Relaxed point defects in LiInTe2 (I-42d)

Each is one defect in a periodic cell, named by the atoms that it adds and removes. Nearby atoms may have rearranged, and its site needn't be the most stable one. Unless it was free, the lattice is the bulk crystal's, which may come from another functional.

One Te vacancy (In24Li24Te47, charge -1, atomic moments summing to 0.6 μB), relaxed in r2SCAN+rVV10:
95
Lattice="-9.6664 -9.6664 -6.2957 9.6664 -9.6664 -6.2957 6.4443 -6.4443 12.5914" pbc="T T T"
Li 0.006 -16.111 -9.47
Te 1.67 -20.872 -7.973
Te -1.579 -17.679 -7.898
Te 1.653 -14.598 -7.893
Li 3.18 -22.499 -6.382
Li -3.211 -16.115 -6.31
Li 3.29 -16.149 -6.3
In 0.013 -12.938 -6.321
In 6.464 -12.894 -6.293
Li -3.261 -9.738 -6.283
Li 3.219 -9.691 -6.306
Li 9.653 -9.684 -6.262
In -6.402 -12.839 -6.241
Te 4.755 -20.947 -4.758
Te 1.645 -17.722 -4.736
Te -1.673 -14.491 -4.715
Te 4.798 -14.489 -4.702
Te 1.659 -11.308 -4.736
Te 8.113 -11.284 -4.677
Te -1.675 -8.068 -4.722
Te 4.764 -8.06 -4.722
Te -4.91 -11.159 -4.634
In -6.814 -9.195 -3.524
Li 3.224 -19.327 -3.168
In -0.003 -16.113 -3.151
In 6.462 -16.132 -3.153
Li -3.28 -12.811 -3.187
In -0.019 -9.694 -3.159
Li -3.25 -6.393 -3.154
Li 3.217 -12.898 -3.134
Li 9.716 -12.882 -3.079
In 6.421 -9.664 -3.134
Li 3.21 -6.444 -3.124
Te -4.872 -7.987 -1.67
Te 1.61 -20.897 -1.584
Te 4.835 -17.777 -1.572
Te 1.603 -14.456 -1.561
Te 8.061 -14.469 -1.559
Te -4.834 -14.446 -1.592
Te -1.625 -11.338 -1.563
Te 4.83 -11.338 -1.556
Te 1.605 -8.042 -1.575
Te -1.586 -4.886 -1.565
Te 4.822 -4.869 -1.558
Te 4.878 -24.2 -1.542
In -3.305 -9.632 -0.08
Li 6.491 -19.344 -0.039
In 3.233 -16.113 0.011
In 9.671 -16.133 0.018
Li -0.021 -12.898 0.025
Li 6.439 -12.91 0.022
In 3.199 -9.696 0.033
In 9.693 -9.723 -0.032
Li -0.008 -6.485 0.024
Te 4.89 -20.95 1.558
Te 1.564 -17.74 1.569
Te 8.023 -17.737 1.607
Te -1.589 -14.501 1.605
Te 4.855 -14.492 1.608
Te 11.348 -14.489 1.557
Te 1.543 -11.298 1.617
Te 7.996 -11.271 1.577
Te -1.586 -8.113 1.57
Te 4.876 -8.058 1.568
Te 1.558 -4.836 1.56
In 9.736 -19.396 3.104
Li 6.449 -16.106 3.146
In 9.665 -12.896 3.132
In 3.206 -6.446 3.149
In 3.227 -19.341 3.158
Li 0.051 -16.08 3.171
Li 12.905 -16.096 3.173
In 3.149 -12.943 3.242
In -3.21 -12.804 3.163
Li -0.058 -9.729 3.222
Li 6.435 -9.665 3.16
Te 4.854 -17.69 4.721
Te 11.282 -17.694 4.719
Te 8.061 -14.544 4.732
Te 4.828 -11.241 4.724
Te 1.612 -8.123 4.729
Te 8.045 -8.094 4.733
Te -1.592 -17.636 4.753
Te 1.561 -14.566 4.833
Te -1.571 -11.333 4.83
In 6.434 -12.89 6.315
In 12.876 -12.896 6.293
Li 3.174 -9.748 6.334
Li 9.657 -9.673 6.291
In 6.426 -6.431 6.307
In -0.38 -13.339 6.677
Te 1.553 -11.411 7.787
Te 8.1 -11.266 7.892
Te 4.762 -8.067 7.869
In 6.447 -9.632 9.468
